Relaxed structures: Pmn21 AgCd2GaS4(100) on P42/m PdS(100)

2 cells of AgCd2GaS4(100) on 2 of PdS(100), with [001] along [010]; the film is strained by −2.4% and −4.2% in the plane and +4.1% along its normal. The learned potential PET-MAD placed the film on the substrate, for up to three pairs of terminations. DFT then relaxed up to 6 Å on each side of the interface, with the rest of the substrate held and the rest of the film rigid, and the same atoms of each slab alone.

The interface (12 Ag, 24 Cd, 12 Ga, 64 Pd and 112 S atoms), relaxed in r2SCAN+rVV10:
224
Lattice="6.4478 0 0 0 13.2309 0 0 0 64" pbc="T T F"
Pd 0.445 0.19 7.162
Pd 0.434 6.421 7.165
S 5.455 2.212 7.347
S 5.369 8.333 7.281
Pd 0.586 9.926 7.303
S 5.37 11.517 7.283
S 5.452 4.412 7.35
Pd 3.52 9.923 7.553
Pd 3.39 3.311 7.677
S 2 8.108 7.959
S 2 11.739 7.97
S 2.003 1.581 8.175
S 2.001 5.037 8.181
Pd 3.266 0.011 9.327
Pd 3.263 6.608 9.327
Pd 0.022 8.232 9.434
Pd 0.021 11.616 9.436
Pd 0.041 1.827 9.454
Pd 0.035 4.789 9.458
S 4.454 1.521 10.628
S 4.448 5.099 10.628
S 4.462 8.118 10.618
S 4.459 11.731 10.617
Pd 3.03 9.923 11.027
Pd 3.024 3.308 11.085
S 1.265 1.789 11.422
S 1.263 4.827 11.424
S 1.263 8.405 11.392
S 1.262 11.443 11.393
Pd 4.787 0 12.416
Pd 4.787 6.615 12.416
Pd 0 3.308 12.618
Pd 0 9.923 12.618
Pd 1.661 0 12.82
Pd 1.661 6.615 12.82
S 5.201 1.793 13.858
S 5.201 4.823 13.858
S 5.201 8.408 13.858
S 5.201 11.438 13.858
Pd 3.426 3.308 14.181
Pd 3.426 9.923 14.181
S 1.984 1.515 14.595
S 1.984 5.1 14.595
S 1.984 8.13 14.595
S 1.984 11.716 14.595
Pd 3.224 0 15.842
Pd 0 1.654 15.842
Pd 0 4.962 15.842
Pd 3.224 6.615 15.842
Pd 0 8.269 15.842
Pd 0 11.577 15.842
S 4.464 1.515 17.089
S 4.464 5.1 17.089
S 4.464 8.13 17.089
S 4.464 11.716 17.089
Pd 3.022 3.308 17.502
Pd 3.022 9.923 17.502
S 1.247 1.793 17.825
S 1.247 4.823 17.825
S 1.247 8.408 17.825
S 1.247 11.438 17.825
Pd 4.787 0 18.863
Pd 4.787 6.615 18.863
Pd 0 3.308 19.066
Pd 0 9.923 19.066
Pd 1.661 0 19.268
Pd 1.661 6.615 19.268
S 5.201 1.793 20.306
S 5.201 4.823 20.306
S 5.201 8.408 20.306
S 5.201 11.438 20.306
Pd 3.426 3.308 20.629
Pd 3.426 9.923 20.629
S 1.984 1.515 21.042
S 1.984 5.1 21.042
S 1.984 8.13 21.042
S 1.984 11.716 21.042
Pd 3.224 0 22.29
Pd 0 1.654 22.29
Pd 0 4.962 22.29
Pd 3.224 6.615 22.29
Pd 0 8.269 22.29
Pd 0 11.577 22.29
S 4.464 1.515 23.537
S 4.464 5.1 23.537
S 4.464 8.13 23.537
S 4.464 11.716 23.537
Pd 3.022 3.308 23.95
Pd 3.022 9.923 23.95
S 1.247 1.793 24.273
S 1.247 4.823 24.273
S 1.247 8.408 24.273
S 1.247 11.438 24.273
Pd 4.787 0 25.311
Pd 4.787 6.615 25.311
Pd 0 3.308 25.513
Pd 0 9.923 25.513
Pd 1.661 0 25.715
Pd 1.661 6.615 25.715
S 5.221 1.779 26.745
S 5.19 4.815 26.711
S 5.188 8.404 26.742
S 5.185 11.455 26.763
Pd 3.44 3.292 27.043
Pd 3.417 9.925 27.092
S 2.005 1.501 27.492
S 2.009 5.094 27.46
S 1.983 8.138 27.51
S 1.944 11.688 27.537
Pd 0.018 1.698 28.741
Pd 0.016 4.863 28.651
Pd 3.222 6.602 28.748
Pd 6.423 8.379 28.725
Pd 6.383 11.478 28.792
Pd 3.196 13.207 28.788
S 4.486 1.543 29.885
S 4.481 4.998 29.891
S 4.477 8.102 30.015
S 4.426 11.722 30.13
Pd 2.951 3.295 30.293
Pd 3.072 9.897 30.398
S 1.301 4.949 30.597
S 1.069 8.84 30.731
S 1.189 1.759 30.812
S 0.997 10.915 30.789
Pd 5.178 6.351 31.567
Pd 4.311 0.261 31.763
Pd 6.391 3.582 31.816
S 5.078 2.088 33.108
Cd 2.598 2.878 33.055
Cd 0.164 12.914 33.173
S 5.857 7.935 33.275
Cd 3.418 7.866 33.452
S 2.647 12.755 33.464
S 2.447 5.54 33.723
Cd 6.346 5.487 33.825
S 2.439 9.385 35.183
Ga 3.258 11.536 35.241
S 5.542 11.583 35.155
Ag 5.986 2.106 35.438
Ag 6.358 9.162 35.464
S 2.087 2.667 35.571
S 5.249 4.553 35.84
Ga 2.998 4.75 35.766
S 2.471 12.178 37.301
Cd 3.041 8.347 37.399
Cd 3.052 1.388 37.517
Cd 6.388 12.191 37.481
S 2.355 5.904 37.572
Cd 6.306 5.86 37.654
S 5.565 8.251 37.681
S 5.558 1.345 37.821
S 2.122 2.341 39.668
Ga 6.313 2.443 39.668
S 5.582 4.587 39.67
Ag 3.065 4.699 39.669
S 2.122 8.957 39.668
Ga 6.313 9.058 39.668
S 5.582 11.202 39.67
Ag 3.065 11.314 39.669
S 5.624 1.517 41.626
S 5.624 8.132 41.626
Cd 3.119 1.485 41.804
Cd 6.341 5.722 41.772
Cd 3.119 8.101 41.804
Cd 6.341 12.338 41.772
S 2.399 5.689 41.949
S 2.399 12.304 41.949
Ag 6.288 2.507 43.905
S 2.358 2.62 43.904
Ga 3.091 4.763 43.905
S 5.346 4.864 43.905
Ag 6.288 9.123 43.905
S 2.358 9.236 43.904
Ga 3.091 11.379 43.905
S 5.346 11.479 43.905
S 2.396 5.69 45.859
S 2.396 12.306 45.859
Cd 3.119 1.484 46.004
Cd 6.339 5.722 46.038
Cd 3.119 8.099 46.004
Cd 6.339 12.337 46.038
S 5.623 1.518 46.18
S 5.623 8.134 46.18
S 2.122 2.341 48.138
Ga 6.313 2.443 48.137
S 5.582 4.587 48.14
Ag 3.065 4.699 48.138
S 2.122 8.957 48.138
Ga 6.313 9.058 48.137
S 5.582 11.202 48.14
Ag 3.065 11.314 48.138
S 5.624 1.517 50.095
S 5.624 8.132 50.095
Cd 6.341 5.722 50.242
Cd 6.341 12.338 50.242
Cd 3.119 1.485 50.273
Cd 3.119 8.101 50.273
S 2.399 5.689 50.419
S 2.399 12.304 50.419
Ag 6.352 2.619 52.246
Ag 6.352 9.235 52.246
S 2.422 2.61 52.404
Ga 3.107 4.766 52.366
S 5.362 4.943 52.409
S 2.422 9.225 52.404
Ga 3.107 11.382 52.366
S 5.362 11.559 52.409
S 2.386 5.695 54.303
S 2.386 12.311 54.303
S 5.633 1.62 54.528
S 5.633 8.235 54.528
Cd 3.082 1.501 54.602
Cd 6.309 5.799 54.603
Cd 3.082 8.116 54.602
Cd 6.309 12.415 54.603
Ga 0.182 2.821 56.125
Ag 3.335 4.207 56.108
Ga 0.182 9.437 56.125
Ag 3.335 10.822 56.108
S 2.124 2.149 56.841
S 5.691 4.683 56.763
S 2.124 8.765 56.841
S 5.691 11.298 56.763

The strained slab of Pmn21 AgCd2GaS4(100) alone (12 Ag, 24 Cd, 12 Ga and 48 S atoms), relaxed in r2SCAN+rVV10:
96
Lattice="6.4478 0 0 0 13.2309 0 0 0 38.4" pbc="T T F"
S 5.71 1.759 7.217
S 5.71 8.374 7.217
S 2.435 5.659 7.811
S 2.435 12.274 7.811
Cd 3.516 1.287 8.094
Cd 3.516 7.903 8.094
Cd 0.067 6.296 8.169
Cd 0.067 12.911 8.169
Ag 6.175 2.357 9.627
Ag 6.175 8.973 9.627
S 2.293 2.629 9.807
Ga 3.076 4.763 9.778
S 5.354 4.803 9.806
S 2.293 9.245 9.806
Ga 3.076 11.379 9.778
S 5.354 11.419 9.806
S 2.364 5.69 11.739
S 2.364 12.305 11.739
Cd 3.081 1.489 11.89
Cd 6.294 5.743 11.922
Cd 3.081 8.104 11.89
Cd 6.294 12.359 11.922
S 5.598 1.557 12.029
S 5.598 8.172 12.03
S 2.087 2.359 14.01
Ga 6.278 2.461 14.01
S 5.547 4.604 14.012
Ag 3.03 4.716 14.011
S 2.087 8.974 14.01
Ga 6.278 9.076 14.01
S 5.547 11.22 14.012
Ag 3.03 11.332 14.011
S 5.589 1.534 15.968
S 5.589 8.15 15.968
Cd 3.084 1.503 16.146
Cd 6.306 5.74 16.114
Cd 3.084 8.118 16.146
Cd 6.306 12.355 16.114
S 2.364 5.707 16.291
S 2.364 12.322 16.291
Ag 6.252 2.525 18.247
S 2.322 2.638 18.246
Ga 3.055 4.781 18.247
S 5.311 4.882 18.247
Ag 6.252 9.141 18.247
S 2.322 9.253 18.246
Ga 3.055 11.396 18.247
S 5.311 11.497 18.247
S 2.361 5.708 20.201
S 2.361 12.323 20.201
Cd 3.084 1.502 20.347
Cd 3.084 8.117 20.347
Cd 6.303 5.739 20.38
Cd 6.303 12.355 20.38
S 5.588 1.536 20.522
S 5.588 8.152 20.522
S 2.087 2.359 22.48
Ga 6.278 2.461 22.48
S 5.547 4.604 22.482
Ag 3.03 4.716 22.48
S 2.087 8.974 22.48
Ga 6.278 9.076 22.48
S 5.547 11.22 22.482
Ag 3.03 11.332 22.48
S 5.589 1.534 24.437
S 5.589 8.15 24.437
Cd 3.084 1.503 24.616
Cd 6.306 5.74 24.584
Cd 3.084 8.118 24.616
Cd 6.306 12.355 24.584
S 2.364 5.707 24.761
S 2.364 12.322 24.761
Ag 6.317 2.637 26.588
Ag 6.317 9.253 26.588
S 2.386 2.628 26.746
Ga 3.072 4.784 26.708
S 2.386 9.243 26.746
Ga 3.072 11.4 26.708
S 5.327 4.961 26.751
S 5.327 11.577 26.751
S 2.351 5.713 28.645
S 2.351 12.328 28.645
Cd 3.046 1.519 28.944
S 5.598 1.638 28.87
Cd 6.273 5.817 28.945
Cd 3.046 8.134 28.944
S 5.598 8.253 28.87
Cd 6.273 12.433 28.945
Ag 3.3 4.225 30.45
Ag 3.3 10.84 30.45
Ga 0.147 2.839 30.467
Ga 0.147 9.454 30.467
S 5.655 4.7 31.105
S 5.655 11.316 31.105
S 2.088 2.167 31.183
S 2.088 8.783 31.183

The interface (12 Ag, 24 Cd, 12 Ga, 64 Pd and 112 S atoms), relaxed in r2SCAN+rVV10:
224
Lattice="6.4478 0 0 0 13.2309 0 0 0 64" pbc="T T F"
Pd 0.445 0.19 7.09
Pd 0.434 6.421 7.093
S 5.369 8.333 7.209
Pd 0.586 9.926 7.231
S 5.37 11.517 7.211
S 5.455 2.212 7.274
S 5.452 4.412 7.278
Pd 3.52 9.923 7.481
Pd 3.39 3.311 7.605
S 2 8.108 7.887
S 2 11.739 7.898
S 2.003 1.581 8.103
S 2.001 5.037 8.109
Pd 3.266 0.011 9.255
Pd 3.263 6.608 9.255
Pd 0.041 1.827 9.382
Pd 0.035 4.789 9.386
Pd 0.022 8.232 9.362
Pd 0.021 11.616 9.364
S 4.462 8.118 10.546
S 4.459 11.731 10.545
S 4.454 1.521 10.556
S 4.448 5.099 10.556
Pd 3.024 3.308 11.013
Pd 3.03 9.923 10.955
S 1.265 1.789 11.35
S 1.263 8.405 11.319
S 1.262 11.443 11.321
S 1.263 4.827 11.351
Pd 4.787 0 12.344
Pd 4.787 6.615 12.344
Pd 0 3.308 12.546
Pd 0 9.923 12.546
Pd 1.661 0 12.748
Pd 1.661 6.615 12.748
S 5.201 1.793 13.786
S 5.201 4.823 13.786
S 5.201 8.408 13.786
S 5.201 11.438 13.786
Pd 3.426 3.308 14.109
Pd 3.426 9.923 14.109
S 1.984 1.515 14.522
S 1.984 5.1 14.522
S 1.984 8.13 14.522
S 1.984 11.716 14.522
Pd 3.224 0 15.77
Pd 0 1.654 15.77
Pd 0 4.962 15.77
Pd 3.224 6.615 15.77
Pd 0 8.269 15.77
Pd 0 11.577 15.77
S 4.464 1.515 17.017
S 4.464 5.1 17.017
S 4.464 8.13 17.017
S 4.464 11.716 17.017
Pd 3.022 3.308 17.43
Pd 3.022 9.923 17.43
S 1.247 1.793 17.753
S 1.247 4.823 17.753
S 1.247 8.408 17.753
S 1.247 11.438 17.753
Pd 4.787 0 18.791
Pd 4.787 6.615 18.791
Pd 0 3.308 18.993
Pd 0 9.923 18.993
Pd 1.661 0 19.195
Pd 1.661 6.615 19.195
S 5.201 1.793 20.234
S 5.201 4.823 20.234
S 5.201 8.408 20.234
S 5.201 11.438 20.234
Pd 3.426 3.308 20.557
Pd 3.426 9.923 20.557
S 1.984 1.515 20.97
S 1.984 5.1 20.97
S 1.984 8.13 20.97
S 1.984 11.716 20.97
Pd 3.224 0 22.217
Pd 0 1.654 22.217
Pd 0 4.962 22.217
Pd 3.224 6.615 22.217
Pd 0 8.269 22.217
Pd 0 11.577 22.217
S 4.464 1.515 23.464
S 4.464 5.1 23.464
S 4.464 8.13 23.464
S 4.464 11.716 23.464
Pd 3.022 3.308 23.878
Pd 3.022 9.923 23.878
S 1.247 1.793 24.201
S 1.247 4.823 24.201
S 1.247 8.408 24.201
S 1.247 11.438 24.201
Pd 4.787 0 25.239
Pd 4.787 6.615 25.239
Pd 0 3.308 25.441
Pd 0 9.923 25.441
Pd 1.661 0 25.643
Pd 1.661 6.615 25.643
S 5.168 8.403 26.624
S 5.193 1.804 26.668
S 5.243 4.836 26.733
S 5.204 11.452 26.667
Pd 3.447 3.335 27.021
Pd 3.428 9.937 26.981
S 2.031 1.52 27.384
S 1.986 8.157 27.393
S 1.988 11.718 27.443
S 1.961 5.1 27.459
Pd 0.068 1.707 28.603
Pd 6.432 8.419 28.58
Pd 3.197 6.639 28.665
Pd 6.41 11.466 28.66
Pd 3.246 13.22 28.694
Pd 6.436 4.941 28.792
S 4.418 5.094 29.889
S 4.506 8.134 29.898
S 4.453 11.637 29.86
S 4.535 1.639 29.987
Pd 2.964 3.321 30.342
Pd 3.083 9.863 30.288
S 1.483 1.5 30.407
S 1.035 8.799 30.553
S 1.025 10.891 30.728
S 1.353 5.048 30.832
Pd 4.632 6.582 31.614
Pd 4.482 13.152 31.6
Pd 6.17 2.024 31.694
Ag 3.786 2.352 32.984
Ga 0.573 4.596 32.979
S 4.751 4.806 33.127
Ag 3.684 9.057 33.113
S 4.694 11.396 33.163
S 1.269 2.454 33.356
Ga 0.416 10.902 33.447
S 1.214 8.872 33.497
S 1.299 5.463 35.017
S 1.282 12.213 35.062
Cd 3.782 5.596 35.314
Cd 0.426 1.338 35.413
S 4.383 1.45 35.442
Cd 3.791 12.219 35.358
S 4.455 8.033 35.46
Cd 0.502 7.765 35.589
Ag 0.618 11.3 37.348
Ga 3.761 2.32 37.446
S 4.508 4.461 37.435
Ag 0.594 4.628 37.359
Ga 3.779 8.928 37.437
S 4.532 11.07 37.448
S 1.499 2.247 37.474
S 1.521 8.926 37.523
S 4.461 1.382 39.395
S 4.461 7.997 39.395
Cd 3.744 5.587 39.541
Cd 3.744 12.202 39.541
Cd 0.518 1.35 39.573
Cd 0.518 7.966 39.573
S 1.238 5.554 39.718
S 1.238 12.169 39.718
Ag 3.797 2.372 41.675
S 1.28 2.485 41.674
Ga 0.547 4.628 41.674
S 4.739 4.729 41.675
Ag 3.797 8.988 41.675
S 1.28 9.1 41.674
Ga 0.547 11.244 41.674
S 4.739 11.344 41.675
S 1.241 5.555 43.629
S 1.241 12.171 43.629
Cd 0.518 1.349 43.774
Cd 3.747 5.587 43.807
Cd 0.518 7.964 43.774
Cd 3.747 12.202 43.807
S 4.462 1.383 43.949
S 4.462 7.999 43.949
S 1.515 2.206 45.907
Ga 3.772 2.308 45.907
S 4.503 4.451 45.909
Ag 0.572 4.564 45.908
S 1.515 8.822 45.907
Ga 3.772 8.923 45.907
S 4.503 11.067 45.909
Ag 0.572 11.179 45.908
S 4.461 1.382 47.865
S 4.461 7.997 47.865
Cd 0.518 1.35 48.043
Cd 3.744 5.587 48.011
Cd 0.518 7.966 48.043
Cd 3.744 12.202 48.011
S 1.238 5.554 48.188
S 1.238 12.169 48.188
Ag 3.797 2.372 50.144
S 1.28 2.485 50.143
Ga 0.547 4.628 50.144
S 4.739 4.729 50.144
Ag 3.797 8.988 50.144
S 1.28 9.1 50.143
Ga 0.547 11.244 50.144
S 4.739 11.344 50.144
S 1.23 5.533 52.123
S 1.23 12.148 52.123
Cd 0.529 1.344 52.23
Cd 0.529 7.96 52.23
Cd 3.747 5.601 52.262
Cd 3.747 12.216 52.262
S 4.461 1.402 52.415
S 4.461 8.018 52.415
S 1.471 2.293 54.344
S 4.532 4.463 54.349
S 1.471 8.908 54.344
S 4.532 11.078 54.349
Ga 3.749 2.329 54.375
Ga 3.749 8.944 54.375
Ag 0.648 4.737 54.526
Ag 0.648 11.352 54.526
Cd 0.308 0.797 55.978
Cd 0.308 7.413 55.978
Cd 3.313 5.804 56.063
Cd 3.313 12.42 56.063
S 4.389 1.435 56.344
S 4.389 8.05 56.344
S 1.116 5.337 56.935
S 1.116 11.952 56.935

The strained slab of Pmn21 AgCd2GaS4(100) alone (12 Ag, 24 Cd, 12 Ga and 48 S atoms), relaxed in r2SCAN+rVV10:
96
Lattice="6.4478 0 0 0 13.2309 0 0 0 38.4" pbc="T T F"
S 4.759 4.899 7.22
S 4.758 11.513 7.221
S 1.193 2.381 7.289
S 1.194 8.996 7.288
Ga 0.254 4.24 7.938
Ga 0.254 10.855 7.937
Ag 3.546 2.837 7.952
Ag 3.546 9.45 7.952
Cd 0.582 1.265 9.452
S 1.255 5.444 9.53
Cd 3.805 5.546 9.46
Cd 0.582 7.881 9.451
S 1.254 12.061 9.528
Cd 3.804 12.161 9.461
S 4.504 1.353 9.753
S 4.504 7.969 9.753
S 1.532 2.115 11.649
S 1.532 8.731 11.649
Ga 3.787 2.281 11.691
S 4.473 4.438 11.654
Ga 3.787 8.897 11.691
S 4.473 11.054 11.654
Ag 0.537 4.434 11.813
Ag 0.538 11.051 11.811
S 4.497 1.362 13.639
S 4.497 7.977 13.639
Cd 0.555 1.33 13.818
Cd 3.781 5.567 13.786
Cd 0.555 7.946 13.818
Cd 3.781 12.182 13.786
S 1.275 5.534 13.963
S 1.275 12.149 13.963
Ag 3.834 2.353 15.919
S 1.316 2.465 15.918
Ga 0.583 4.608 15.919
S 4.776 4.709 15.919
Ag 3.834 8.968 15.919
S 1.316 9.081 15.918
Ga 0.583 11.224 15.919
S 4.776 11.324 15.919
S 1.278 5.535 17.873
S 1.278 12.151 17.873
Cd 0.555 1.329 18.018
Cd 0.555 7.944 18.018
Cd 3.783 5.567 18.051
Cd 3.783 12.182 18.051
S 4.499 1.363 18.194
S 4.499 7.979 18.194
S 1.552 2.186 20.151
Ga 3.809 2.288 20.151
S 4.54 4.431 20.153
Ag 0.609 4.544 20.152
S 1.552 8.802 20.151
Ga 3.809 8.903 20.151
S 4.54 11.047 20.153
Ag 0.609 11.159 20.152
S 4.497 1.362 22.109
S 4.497 7.977 22.109
Cd 0.555 1.33 22.287
Cd 3.781 5.567 22.255
Cd 0.555 7.946 22.287
Cd 3.781 12.182 22.255
S 1.275 5.534 22.432
S 1.275 12.149 22.432
Ag 3.834 2.353 24.389
S 1.316 2.465 24.388
Ga 0.583 4.608 24.388
S 4.776 4.709 24.389
Ag 3.834 8.968 24.389
S 1.316 9.081 24.388
Ga 0.583 11.224 24.388
S 4.776 11.324 24.389
S 1.266 5.513 26.368
S 1.266 12.128 26.368
Cd 0.566 1.324 26.475
Cd 3.784 5.581 26.506
Cd 0.566 7.94 26.475
Cd 3.784 12.196 26.506
S 4.497 1.382 26.659
S 4.497 7.998 26.659
S 1.508 2.273 28.588
Ga 3.786 2.309 28.619
S 4.569 4.443 28.593
S 1.508 8.888 28.588
Ga 3.786 8.925 28.619
S 4.569 11.058 28.593
Ag 0.684 4.717 28.771
Ag 0.684 11.332 28.771
Cd 0.344 0.778 30.223
Cd 0.344 7.393 30.223
Cd 3.35 5.784 30.308
Cd 3.35 12.4 30.308
S 4.425 1.415 30.589
S 4.425 8.03 30.589
S 1.153 5.317 31.18
S 1.153 11.932 31.18
